Relaxed surfaces of Rb2Co3Ni6Sn5In6 (R-3m)

Miller indices refer to the conventional cell with roughly a = 5.2 Å, c = 56.0 Å. A slab's termination, or an adsorbate's site, needn't be the most stable one. Unless it was free, the lattice is the bulk crystal's, which may come from another functional.

A (0001) slab (3 Co, 6 In, 6 Ni, 2 Rb and 5 Sn atoms, net moment 5.5 μB), relaxed in r2SCAN+rVV10:
22
Lattice="5.2258 0 0 -2.6129 4.5257 0 0 0 33.0146" pbc="T T F"
Rb 0 0 7.774
Sn 2.613 1.509 9.968
Sn 0 3.017 9.963
Ni -1.306 2.263 12.091
Ni 1.306 2.263 12.091
Ni 0 4.525 12.091
In 0 0 12.177
In 2.613 1.509 14.236
In 0 3.017 14.238
Sn 0 0 16.507
Co 2.613 0 16.507
Co -1.306 2.263 16.507
Co 1.306 2.263 16.507
In 2.613 1.509 18.777
In 0 3.017 18.779
In 0 0 20.838
Ni 2.613 0.001 20.923
Ni 1.307 2.262 20.923
Ni 3.919 2.262 20.923
Sn 0 3.017 23.047
Sn 2.613 1.509 23.051
Rb 0 0 25.241

A (01-12) slab (9 Co, 18 In, 18 Ni, 6 Rb and 15 Sn atoms, net moment 14.2 μB), relaxed in r2SCAN+rVV10 with the first 22 atoms held:
66
Lattice="5.2258 0 0 0 19.2895 0 0 0 28.8425" pbc="T T F"
Sn 2.613 11.181 12.42
In 0 2.854 12.629
Ni 2.613 2.945 12.645
In 2.613 15.392 13.087
Rb 0 7.036 13.291
Ni 1.305 13.158 13.498
Ni 3.921 13.158 13.498
In 2.613 0.589 13.797
Sn 0 10.946 13.91
Co 1.306 17.52 14.188
Co 3.919 17.52 14.188
Sn 2.613 4.804 14.465
In 0 15.161 14.578
Ni 1.308 2.592 14.877
Ni 3.918 2.592 14.877
Rb 2.613 8.714 15.084
In 0 0.358 15.288
Ni 0 12.805 15.73
In 2.613 12.896 15.746
Sn 0 4.569 15.955
Co 0 17.166 16.423
Sn 2.613 17.166 16.423
Rb 2.613 7.091 7.544
Sn 0 12.366 7.604
In 2.613 3.419 8.156
Ni 0 3.544 8.332
In 0 16.099 8.779
Sn 2.613 11.688 9.139
In 0 1.18 9.206
Ni 1.295 13.884 9.156
Ni 3.931 13.884 9.156
Sn 0 5.598 9.751
Co 1.305 18.215 9.869
Co 3.921 18.215 9.869
In 2.613 15.893 10.069
Rb 0 9.444 10.35
Ni 1.276 3.289 10.423
Ni 3.95 3.289 10.423
In 2.613 1.092 10.792
Ni 2.613 13.512 11.28
In 0 13.566 11.314
Sn 2.613 5.282 11.37
Sn 0 17.861 12.028
Co 2.613 17.882 11.977
Sn 0 10.458 16.988
In 2.613 2.191 17.06
Ni 0 2.253 17.093
In 0 14.656 17.573
Rb 2.613 6.32 17.98
Ni 1.336 12.451 17.955
Ni 3.89 12.451 17.955
In 0 19.179 18.293
Sn 2.613 10.113 18.585
Co 1.273 16.833 18.59
Co 3.953 16.833 18.59
Ni 1.306 1.921 19.214
Ni 3.92 1.921 19.214
Sn 0 4.125 19.223
In 2.613 14.434 19.225
In 2.613 19.098 19.857
Ni 2.613 12.078 20.076
In 0 12.242 20.218
Co 2.613 16.633 20.54
Sn 2.613 3.472 20.734
Rb 0 8.554 20.808
Sn 0 16.576 20.893

A (10-11) slab (9 Co, 18 In, 18 Ni, 6 Rb and 15 Sn atoms, net moment 13.9 μB), relaxed in r2SCAN+rVV10 with the first 26 atoms held:
66
Lattice="5.2258 0 0 -2.6129 19.1117 0 0 0 29.0935" pbc="T T F"
In 2.613 4.666 12.12
Ni 0 4.759 12.115
Co 0 0.357 12.462
Sn 2.613 0.357 12.462
Ni 2.613 15.067 12.809
In 0 15.16 12.803
Rb 0 10.938 13.137
Sn 0 6.992 13.45
In 0 2.738 13.786
In 2.613 17.322 14.145
Ni 1.305 4.938 14.368
Ni 3.921 4.938 14.368
Sn 2.613 13.071 14.481
Co 1.306 0.536 14.717
Co 3.919 0.536 14.717
Sn 2.613 7.112 14.953
Ni -1.305 15.246 15.067
Ni 1.305 15.246 15.067
In 2.613 2.862 15.29
In 0 17.445 15.648
Sn 0 13.192 15.985
Rb 0 9.245 16.298
In 0 5.024 16.632
Ni 2.613 5.117 16.626
Sn 0 0.714 16.973
Co 2.613 0.714 16.973
Rb 2.613 10.564 7.869
Sn 0 0.1 7.961
In 2.613 14.666 8.308
Co 2.613 0.132 8.38
Ni 0 14.605 8.439
Sn 2.613 6.307 8.571
In 2.613 2.547 9.098
In 0 16.924 9.402
Sn 0 12.55 9.795
Ni 1.318 4.6 9.951
Ni 3.908 4.6 9.951
Sn 0 6.776 10.135
Co 1.256 0.182 10.283
Co 3.97 0.182 10.283
Ni -1.278 14.87 10.569
Ni 1.278 14.87 10.569
In 0 2.513 10.735
In 2.613 17.044 11.105
Sn 2.613 12.815 11.403
Rb 2.613 8.825 11.519
Ni 0 15.427 17.308
In 2.613 15.5 17.275
Rb 2.613 11.379 17.939
Sn 2.613 7.358 18.049
In 2.613 3.128 18.342
In 0 17.69 18.716
Ni 1.278 5.303 18.858
Ni 3.948 5.303 18.858
Co 1.321 0.897 19.128
Co 3.905 0.897 19.128
Sn 0 13.456 19.304
Ni -1.335 15.619 19.467
Ni 1.335 15.619 19.467
Sn 0 7.578 19.691
In 0 3.12 19.918
In 2.613 17.81 20.027
Sn 2.613 13.942 20.892
Ni 0 5.427 20.953
In 2.613 5.412 21.127
Rb 2.613 9.579 21.555

A (11-23) slab (15 Co, 30 In, 30 Ni, 10 Rb and 25 Sn atoms, net moment 26.5 μB), relaxed in r2SCAN+rVV10 with the first 40 atoms held:
110
Lattice="9.0514 0 0 -1.5086 19.2304 0 0 0 28.7118" pbc="T T F"
In 1.509 1.897 12.142
In 7.543 1.893 12.141
In 4.526 3.928 12.42
Ni -0.001 4.02 12.433
Ni 0.754 14.323 12.526
Ni 5.279 14.323 12.529
Sn 1.509 6.122 12.721
Sn 7.543 6.12 12.721
Rb 4.526 8.123 12.996
Co 0.754 18.698 13.127
Co 5.28 18.698 13.127
Rb 7.543 10.042 13.259
Sn 1.509 12.044 13.533
Sn 4.526 12.045 13.534
Ni 2.264 3.842 13.729
Ni 6.789 3.843 13.726
Ni 3.019 14.145 13.822
In 7.543 14.238 13.834
In 1.509 16.268 14.113
In 4.526 16.273 14.113
Co 3.017 18.52 14.422
Sn 7.543 18.52 14.422
In 3.017 1.538 14.73
In 6.034 1.542 14.731
In 0 3.573 15.009
Ni 4.524 3.665 15.022
Ni 0.754 13.968 15.117
Ni 5.279 13.968 15.115
Sn 3.017 5.765 15.31
Sn 6.034 5.767 15.31
Rb 0 7.768 15.584
Co 0.754 18.343 15.716
Co 5.28 18.343 15.716
Rb 3.017 9.687 15.848
Sn 0 11.69 16.122
Sn 6.034 11.689 16.122
Ni 2.264 3.487 16.315
Ni 6.789 3.487 16.317
Ni 7.544 13.79 16.41
In 3.017 13.883 16.423
Rb 7.454 11.185 7.034
Sn 4.842 13.476 7.814
Sn 1.208 13.344 7.885
Co 2.418 0.049 8.346
Co 6.626 0.059 8.347
In 7.553 14.759 8.721
Ni 2.273 4.586 8.825
Ni 6.763 4.6 8.83
Ni 3.007 14.773 8.818
In 1.508 16.859 8.844
In 4.493 16.869 8.868
Sn 7.542 19.181 9.185
In 3.038 2.277 9.44
In 6 2.291 9.444
Co 3.013 19.159 9.392
In -0.006 4.236 9.804
Rb 3.218 10.542 9.757
Ni 4.505 4.41 9.932
Sn 3.022 6.608 10.032
Sn 5.941 6.598 10.027
Rb -0.075 8.313 9.96
Ni 0.742 14.714 10.007
Ni 5.296 14.717 10.006
Co 0.714 19.026 10.645
Co 5.318 19.019 10.646
Sn 0.08 12.349 10.758
Sn 6.041 12.385 10.772
Ni 2.264 4.181 11.169
Ni 6.781 4.187 11.173
Ni 7.564 14.43 11.291
In 3.02 14.58 11.303
In -0.015 16.623 11.54
In 6.064 16.614 11.544
Co 7.542 18.872 11.846
Sn 3.016 18.857 11.87
In -0.006 15.925 16.711
In 6.039 15.919 16.708
Sn 3.02 18.165 16.923
Co 7.545 18.16 16.926
In 1.473 1.182 17.262
In 7.572 1.163 17.256
In 4.522 3.199 17.563
Ni -0.024 3.355 17.555
Ni 0.761 13.646 17.666
Ni 5.276 13.646 17.674
Sn 1.499 5.372 18.09
Sn 7.459 5.401 18.132
Co 0.762 18.01 18.22
Co 5.276 18.001 18.232
Ni 6.801 3.029 18.835
Ni 2.25 3.052 18.849
Sn 1.612 11.314 18.84
Sn 4.513 11.255 18.837
Rb 7.626 9.527 18.898
Ni 3.044 13.507 18.94
In 7.545 13.636 19.045
Rb 4.357 7.057 19.235
In 1.507 15.667 19.362
In 4.57 15.679 19.389
Co 3.036 17.839 19.42
Sn 7.543 18.054 19.483
In 3.025 0.754 19.837
In 6.057 0.754 19.853
Ni 0.799 13.35 20.012
Ni 5.242 13.335 20.007
In -0.007 2.826 20.106
Ni 4.543 2.81 20.053
Sn 6.356 4.078 21.124
Sn 2.691 3.877 21.235
Rb 0.106 6.319 21.714

A (02-21) slab (15 Co, 30 In, 30 Ni, 10 Rb and 25 Sn atoms, net moment 24.2 μB), relaxed in r2SCAN+rVV10 with the first 32 atoms held:
110
Lattice="5.2258 0 0 -2.6129 38.134 0 0 0 26.9689" pbc="T T F"
Rb 2.613 8.372 11.562
Sn 2.613 12.327 11.719
In 2.613 16.591 11.887
In 2.613 21.13 12.067
Sn 2.613 25.39 12.236
Sn 2.613 31.363 12.472
In 2.613 35.624 12.641
In 0 2.028 12.821
Sn 0 6.292 12.989
Rb 0 10.248 13.146
Ni 2.613 14.386 13.308
In 0 14.479 13.313
Ni -1.305 33.453 13.311
Ni 1.305 33.453 13.311
Sn 0 18.798 13.484
Co 2.613 18.798 13.484
Co -1.306 37.865 13.484
Co 1.306 37.865 13.484
Ni 1.305 4.144 13.658
Ni 3.921 4.144 13.658
In 0 23.118 13.655
Ni 2.613 23.211 13.661
Rb 0 27.349 13.823
Sn 0 31.305 13.98
In 0 35.568 14.148
In 2.613 1.973 14.328
Sn 2.613 6.234 14.497
Sn 2.613 12.207 14.733
In 2.613 16.467 14.902
In 2.613 21.006 15.082
Sn 2.613 25.27 15.25
Rb 2.613 29.225 15.407
Sn 0 31.963 7.568
Rb 2.613 10.354 8.014
Sn 2.613 6.263 8.152
Rb 2.613 26.795 8.158
In 0 35.844 8.275
In 2.613 2.233 8.45
In 2.613 14.512 8.802
Ni 0 14.441 8.937
Ni -1.293 33.681 8.904
Ni 1.293 33.681 8.904
Sn 2.613 18.976 8.963
Co -1.304 38.073 9.101
Co 1.304 38.073 9.101
In 2.613 23.252 9.151
Sn 2.613 31.489 9.153
Ni 1.333 4.351 9.254
Ni 3.893 4.351 9.254
Co 0 18.958 9.279
Ni 0 23.464 9.278
In 2.613 35.784 9.588
In 0 2.183 9.749
Sn 0 6.493 9.757
Sn 0 12.256 10.066
In 0 16.597 10.225
In 0 21.231 10.421
Sn 0 25.553 10.584
Rb 0 29.423 10.637
Ni 2.613 33.546 11.04
Ni 1.293 14.457 11.081
Ni 3.933 14.457 11.081
In 0 33.617 11.093
Co 2.613 37.972 11.238
Co 1.321 18.883 11.273
Co 3.905 18.883 11.273
Sn 0 37.968 11.304
Ni 0 4.237 11.392
In 2.613 4.163 11.443
Ni -1.293 23.312 11.428
Ni 1.293 23.312 11.428
Ni 1.293 14.285 15.541
Ni 3.933 14.285 15.541
In 2.613 33.434 15.526
Ni 0 33.36 15.577
Co 1.321 18.714 15.696
Co 3.905 18.714 15.696
Co 0 37.759 15.731
Sn 2.613 37.763 15.665
In 0 3.98 15.876
Ni 2.613 4.051 15.929
Ni -1.293 23.14 15.888
Ni 1.293 23.14 15.888
Rb 0 8.174 16.332
Sn 0 12.044 16.385
In 0 16.365 16.548
In 0 21 16.744
Sn 0 25.341 16.903
Sn 0 31.104 17.212
In 0 35.414 17.22
In 2.613 1.813 17.38
Ni 0 14.132 17.691
Co 0 18.639 17.69
Ni -1.333 33.246 17.715
Ni 1.333 33.246 17.715
Sn 2.613 6.107 17.816
In 2.613 14.345 17.818
Co -1.309 37.658 17.868
Co 1.309 37.658 17.868
Sn 2.613 18.62 18.006
Ni 0 23.156 18.032
Ni 1.293 3.916 18.065
Ni 3.933 3.916 18.065
In 2.613 23.085 18.167
In 2.613 35.364 18.519
In 0 1.753 18.694
Rb 2.613 10.802 18.811
Sn 2.613 31.333 18.817
Rb 2.613 27.243 18.955
Sn 0 5.634 19.401

A (01-15) slab (9 Co, 18 In, 18 Ni, 6 Rb and 15 Sn atoms, net moment 14 μB), relaxed in r2SCAN+rVV10 with the first 32 atoms held:
66
Lattice="5.2258 0 0 2.6129 20.4909 0 0 0 30.5313" pbc="T T F"
In 5.226 16.496 12.596
Ni 3.918 18.766 12.683
Ni 6.534 18.766 12.683
Sn 5.226 0.524 12.762
Sn 2.613 13.827 13.162
Co 5.226 13.827 13.162
Sn 2.613 6.64 13.561
Ni 1.308 8.888 13.641
Ni 3.918 8.888 13.641
In 5.226 11.158 13.727
Rb 5.226 4.205 14.22
Sn 5.226 20.461 14.166
In 2.613 17.846 14.753
Ni 5.226 17.932 14.789
In 2.613 10.607 15.132
Co 3.919 12.994 15.266
Co 6.532 12.994 15.266
In 5.226 15.381 15.4
Ni 2.613 8.056 15.743
In 5.226 8.142 15.778
Rb 5.226 1.293 16.312
Sn 2.613 5.528 16.366
In 2.613 14.83 16.804
Ni 3.921 17.1 16.89
Ni 6.531 17.1 16.89
Sn 5.226 19.349 16.97
Co 2.613 12.161 17.37
Sn 5.226 12.161 17.37
Sn 5.226 4.974 17.769
Ni 1.305 7.222 17.849
Ni 3.921 7.222 17.849
In 2.613 9.492 17.935
Sn 2.613 9.861 7.545
Sn 5.226 8.677 8.831
Rb 2.613 6.379 9.506
Ni 3.882 10.659 9.575
Ni 6.569 10.659 9.575
In 2.613 12.906 9.631
In 5.226 19.307 10.465
Ni 2.613 19.508 10.732
In 5.226 12.368 10.891
Rb 2.613 2.334 11.044
In 2.613 17.013 11.028
Co 3.926 14.672 11.16
Co 6.526 14.672 11.16
Ni 5.226 9.802 11.535
In 2.613 9.835 11.619
Sn 5.226 7.312 11.974
Sn 2.613 18.701 18.543
In 5.226 16.178 18.912
Ni 2.613 16.216 18.99
Co 3.895 11.334 19.418
Co 6.556 11.334 19.418
Rb 2.613 3.139 19.458
In 5.226 8.86 19.484
In 2.613 13.663 19.618
Ni 5.226 6.384 19.819
In 2.613 6.634 20.063
Ni 3.94 15.393 20.954
Ni 6.512 15.393 20.954
Rb 5.226 19.692 21.003
In 5.226 13.202 21.149
Co 5.226 10.665 21.281
Sn 2.613 10.537 21.595
Sn 2.613 17.402 21.68
Sn 5.226 16.276 22.95

A (01-15) slab (15 Co, 30 In, 30 Ni, 10 Rb and 25 Sn atoms, net moment 23.8 μB), relaxed in r2SCAN+rVV10 with the first 32 atoms held:
110
Lattice="5.2258 0 0 2.6129 20.4909 0 0 0 38.9472" pbc="T T F"
In 2.613 14.83 16.804
Ni 3.921 17.1 16.89
Ni 6.531 17.1 16.89
Sn 5.226 19.349 16.97
Co 2.613 12.161 17.37
Sn 5.226 12.161 17.37
Sn 5.226 4.974 17.769
Ni 1.305 7.222 17.849
Ni 3.921 7.222 17.849
In 2.613 9.492 17.935
Rb 2.613 2.539 18.428
Sn 2.613 18.795 18.373
In 5.226 16.18 18.961
Ni 2.613 16.266 18.997
In 5.226 8.941 19.34
Co 3.919 11.328 19.474
Co 6.532 11.328 19.474
In 2.613 13.715 19.607
Ni 5.226 6.39 19.951
In 2.613 6.476 19.986
Rb 5.226 20.118 20.52
Sn 5.226 3.862 20.574
In 5.226 13.164 21.012
Ni 3.918 15.434 21.098
Ni 6.534 15.434 21.098
Sn 2.613 17.683 21.178
Sn 2.613 10.495 21.578
Co 5.226 10.495 21.578
Sn 2.613 3.308 21.977
Ni 1.308 5.556 22.057
Ni 3.918 5.556 22.057
In 5.226 7.826 22.143
Sn 2.613 9.946 7.559
Sn 5.226 8.736 8.812
Rb 2.613 6.422 9.445
Ni 3.885 10.7 9.605
Ni 6.566 10.7 9.605
In 2.613 12.938 9.707
In 5.226 19.181 10.463
Rb 2.613 2.179 10.565
Ni 2.613 19.432 10.69
In 5.226 12.397 10.948
In 2.613 16.964 11.072
Co 3.912 14.659 11.29
Co 6.54 14.659 11.29
Ni 5.226 9.841 11.551
In 2.613 9.853 11.641
Sn 5.226 7.355 11.901
Sn 5.226 0.632 12.522
In 5.226 16.547 12.618
Ni 3.893 18.772 12.713
Ni 6.559 18.772 12.713
Sn 2.613 13.805 13.319
Co 5.226 13.846 13.252
Sn 2.613 6.66 13.43
Ni 1.297 8.866 13.644
Ni 3.929 8.866 13.644
In 5.226 11.156 13.754
Rb 5.226 4.169 13.903
Sn 2.613 0.026 14.043
In 2.613 17.836 14.76
Ni 5.226 17.955 14.807
In 2.613 10.585 15.132
Co 3.936 12.971 15.33
Co 6.516 12.971 15.33
In 5.226 15.39 15.425
Ni 2.613 8.038 15.734
In 5.226 8.091 15.76
Rb 5.226 1.301 16.197
Sn 2.613 5.533 16.306
Sn 5.226 17.132 22.633
Rb 5.226 0.865 22.739
In 2.613 14.573 23.178
Ni 5.226 14.627 23.202
In 2.613 7.273 23.514
Co 1.301 9.682 23.644
Co 3.925 9.682 23.644
In 5.226 12.079 23.808
Ni 2.613 4.688 24.129
In 5.226 4.79 24.173
Sn 2.613 2.109 24.891
Rb 2.613 18.526 25.032
In 2.613 11.523 25.176
Ni 3.91 13.81 25.287
Ni 6.541 13.81 25.287
Sn 5.226 16.019 25.496
Co 2.613 8.84 25.677
Sn 5.226 8.856 25.731
Ni 1.296 3.882 26.223
Ni 3.93 3.882 26.223
In 2.613 6.143 26.288
Sn 5.226 1.545 26.416
Sn 2.613 15.349 27.011
In 5.226 12.85 27.292
Ni 2.613 12.866 27.372
In 5.226 5.589 27.774
Co 1.34 8.01 27.76
Co 3.886 8.01 27.76
In 2.613 10.322 27.976
Ni 5.226 3.151 28.286
Rb 2.613 0.034 28.429
In 2.613 3.495 28.492
Ni 3.935 12.054 29.326
Ni 6.517 12.054 29.326
Rb 5.226 16.353 29.448
In 5.226 9.867 29.506
Co 5.226 7.334 29.63
Sn 2.613 7.188 29.935
Sn 2.613 14.05 30.096
Sn 5.226 12.901 31.334

A (11-23) slab (15 Co, 30 In, 30 Ni, 10 Rb and 25 Sn atoms, net moment 27.1 μB), relaxed in r2SCAN+rVV10 with the first 42 atoms held:
110
Lattice="9.0514 0 0 -1.5086 19.2304 0 0 0 28.8434" pbc="T T F"
In 3.017 1.538 12.141
In 6.034 1.542 12.142
In 0 3.573 12.42
Ni 4.524 3.665 12.433
Ni 0.754 13.968 12.529
Ni 5.279 13.968 12.526
Sn 3.017 5.765 12.721
Sn 6.034 5.767 12.721
Rb 0 7.768 12.996
Co 0.754 18.343 13.127
Co 5.28 18.343 13.127
Rb 3.017 9.687 13.259
Sn 0 11.69 13.534
Sn 6.034 11.689 13.533
Ni 2.264 3.487 13.726
Ni 6.789 3.487 13.729
Ni 7.544 13.79 13.822
In 3.017 13.883 13.834
In 0 15.917 14.113
In 6.034 15.913 14.113
Sn 3.017 18.165 14.422
Co 7.543 18.165 14.422
In 1.509 1.187 14.731
In 7.543 1.183 14.73
In 4.526 3.218 15.009
Ni -0.001 3.31 15.022
Ni 0.754 13.613 15.115
Ni 5.279 13.613 15.117
Sn 1.509 5.412 15.31
Sn 7.543 5.41 15.31
Rb 4.526 7.413 15.584
Co 0.754 17.988 15.716
Co 5.28 17.988 15.716
Rb 7.543 9.332 15.848
Sn 1.509 11.334 16.122
Sn 4.526 11.335 16.122
Ni 2.264 3.132 16.317
Ni 6.789 3.132 16.315
Ni 3.019 13.435 16.41
In 7.543 13.528 16.423
In 1.509 15.558 16.701
In 4.526 15.562 16.702
Rb 2.919 10.989 7.116
Sn 0.339 13.4 7.692
Sn 5.761 13.147 7.815
Co 5.138 18.937 8.331
In 3.037 14.539 8.732
In 5.929 16.527 8.75
Ni 2.205 4.08 8.828
Ni 6.786 4.254 8.824
Ni 7.541 14.546 8.804
In -0.122 16.678 9.078
Sn 2.807 18.785 9.325
In 7.491 1.923 9.378
Co 7.364 18.826 9.377
In 1.442 1.777 9.527
Rb 7.73 10.3 9.688
In 4.513 3.846 9.8
Ni -0.028 3.993 9.912
Sn 1.443 6.155 9.98
Sn 7.589 6.245 10.045
Rb 4.468 7.933 9.959
Ni 0.777 14.413 10.001
Ni 5.272 14.375 10.011
Co 0.674 18.676 10.617
Sn 4.603 12.018 10.741
Sn 1.514 12.075 10.75
Co 5.2 18.685 10.652
Ni 2.255 3.814 11.174
Ni 6.79 3.826 11.166
Ni 3.043 14.093 11.292
In 7.547 14.235 11.291
In 4.526 16.279 11.541
In 1.561 16.28 11.573
Co 3.007 18.521 11.901
Sn 7.52 18.515 11.882
Co 3.015 17.808 16.941
Sn 7.524 17.815 16.961
In 3.063 0.804 17.269
In 6.024 0.835 17.302
In -0.001 2.863 17.552
Ni 4.506 3.007 17.553
Ni 0.75 13.287 17.675
Ni 5.286 13.272 17.671
Sn 6.022 5.048 18.082
Sn 2.931 5.056 18.123
Co 0.676 17.646 18.227
Co 5.204 17.655 18.187
Ni 2.284 2.673 18.837
Ni 6.779 2.73 18.839
Sn 6.17 10.894 18.799
Rb 3.123 9.161 18.886
Sn 0.025 10.904 18.861
Ni 7.563 13.108 18.933
In 3.011 13.252 19.043
Rb -0.179 6.834 19.129
In -0.042 15.336 19.33
In 6.006 15.161 19.457
Sn 2.81 17.536 19.515
Co 7.374 17.5 19.462
In 1.412 0.412 19.773
Ni 0.024 2.544 20.035
Ni 5.285 12.842 20.02
Ni 0.703 13.016 20.013
In 7.464 0.559 20.072
In 4.531 2.568 20.113
Co 5.147 17.379 20.506
Sn 7.276 3.83 21.1
Sn 1.832 3.869 21.057
Rb 4.613 6.108 21.756

A (11-20) slab (12 Co, 24 In, 24 Ni, 8 Rb and 20 Sn atoms, net moment 19.2 μB), relaxed in r2SCAN+rVV10 with the first 38 atoms held:
88
Lattice="9.0514 0 0 3.0171 19.0521 0 0 0 26.3542" pbc="T T F"
Co 0 0 11.871
Sn 4.526 0 11.871
In 1.509 2.273 11.871
In 7.543 2.269 11.871
In 4.526 4.323 11.871
Ni 9.05 4.416 11.871
Sn 1.509 6.537 11.871
Sn 7.543 6.536 11.871
Rb 4.526 8.557 11.871
Rb 7.543 10.495 11.871
Sn 4.526 12.516 11.871
Sn 10.56 12.515 11.871
Ni 3.019 14.636 11.871
In 7.543 14.729 11.871
In 4.526 16.783 11.871
In 10.56 16.779 11.871
Co 2.263 0 13.177
Co 6.789 0 13.177
Ni 2.264 4.416 13.178
Ni 6.789 4.416 13.176
Ni 5.279 14.636 13.176
Ni 9.805 14.636 13.178
Sn 0 0 14.484
Co 4.526 0 14.484
In 3.017 2.269 14.484
In 6.034 2.273 14.484
In 9.051 4.323 14.484
Ni 4.524 4.416 14.484
Sn 3.017 6.536 14.484
Sn 6.034 6.537 14.484
Rb 9.051 8.557 14.484
Rb 3.017 10.495 14.484
Sn 6.034 12.515 14.484
Sn 9.051 12.516 14.484
Ni 7.544 14.636 14.484
In 3.017 14.729 14.484
In 6.034 16.779 14.484
In 9.051 16.783 14.484
Ni 6.831 4.457 8.327
Rb 8.819 8.327 8.341
Ni 9.896 14.622 8.321
Rb 3.235 10.612 8.462
Co 5.391 19.033 8.494
Sn 2.866 6.318 9.004
Sn 6.023 12.781 9.005
In 6.084 2.174 9.146
Sn 5.847 6.618 9.123
Sn 9.037 12.399 9.109
In 9.144 16.905 9.134
In 3.025 2.356 9.167
In 9.139 4.306 9.241
In 3.14 14.752 9.24
In 6.083 16.669 9.165
Sn 11.963 19.048 9.222
Co 4.536 -0.001 9.355
Ni 4.556 4.407 9.378
Ni 7.668 14.65 9.377
Co 6.769 0.007 10.575
Ni 2.257 4.384 10.581
Ni 6.798 4.396 10.609
Ni 5.296 14.661 10.591
Ni 9.84 14.67 10.605
Co 2.147 -0.001 10.719
Co 6.672 -0.001 15.636
Ni 2.272 4.396 15.746
Ni 5.314 14.67 15.749
Co 2.243 0.007 15.779
Ni 6.783 4.384 15.773
Ni 9.822 14.661 15.763
Co 0.01 -0.001 16.999
Ni 9.082 4.407 16.976
Ni 3.142 14.65 16.977
In 4.613 4.306 17.113
In 7.666 14.752 17.115
Sn 7.437 19.048 17.132
In 1.559 2.174 17.208
In 7.551 2.356 17.187
Sn 1.321 6.618 17.231
Sn 4.512 12.399 17.245
In 10.609 16.669 17.189
In 4.619 16.905 17.221
Sn 7.391 6.318 17.35
Sn 10.548 12.781 17.349
Rb 7.761 10.612 17.893
Co 9.916 19.033 17.86
Ni 2.305 4.457 18.027
Rb 4.293 8.327 18.013
Ni 5.37 14.622 18.034

A (10-14) slab (9 Co, 18 In, 18 Ni, 6 Rb and 15 Sn atoms, net moment 14.1 μB), relaxed in r2SCAN+rVV10 with the first 26 atoms held:
66
Lattice="5.2258 0 0 0 19.9848 0 0 0 29.914" pbc="T T F"
Sn 2.613 3.953 12.264
Sn 0 17.252 12.8
Co 2.613 17.252 12.8
Sn 2.613 10.566 13.335
Ni 1.308 2.16 13.623
Ni 3.918 2.16 13.623
In 2.613 19.87 13.553
Sn 0 4.41 13.702
Ni 2.613 13.042 14.132
In 0 13.131 14.105
Rb 2.613 6.791 14.53
In 2.613 15.54 14.924
In 0 0.345 14.99
Co 1.306 17.935 14.957
Co 3.919 17.935 14.957
Rb 0 9.094 15.384
Ni 0 2.844 15.782
In 2.613 2.754 15.809
Sn 2.613 11.475 16.212
Ni 1.305 13.726 16.291
Ni 3.921 13.726 16.291
In 0 16 16.361
Sn 0 5.32 16.579
Co 0 18.618 17.114
Sn 2.613 18.618 17.114
Sn 0 11.932 17.65
Sn 0 1.975 7.653
Sn 2.613 2.915 9.068
In 0 18.504 9.371
Ni 1.291 0.768 9.451
Ni 3.935 0.768 9.451
Rb 2.613 8.646 9.585
In 2.613 12.087 9.758
Ni 0 11.79 9.981
Rb 0 5.234 10.055
In 0 14.256 10.464
In 2.613 18.917 10.643
Co 1.32 16.581 10.746
Co 3.906 16.581 10.746
In 0 1.403 11.537
Ni 2.613 1.477 11.488
Sn 0 9.991 11.744
Ni 1.286 12.351 12.012
Ni 3.94 12.351 12.012
In 2.613 14.601 12.035
In 0 1.279 17.859
Ni 1.327 3.536 17.906
Ni 3.899 3.536 17.906
Sn 2.613 5.926 18.155
Ni 0 14.395 18.424
In 2.613 14.464 18.379
Co 1.274 19.277 19.207
Co 3.952 19.277 19.207
In 0 16.922 19.253
In 2.613 1.748 19.432
Rb 2.613 10.556 19.802
Ni 2.613 4.201 19.95
In 0 3.835 20.155
Rb 0 7.239 20.414
Ni 1.304 15.064 20.463
Ni 3.921 15.064 20.463
Sn 0 12.886 20.813
In 2.613 17.244 20.785
Co 2.613 19.786 21.108
Sn 0 19.911 21.437
Sn 2.613 13.781 22.203
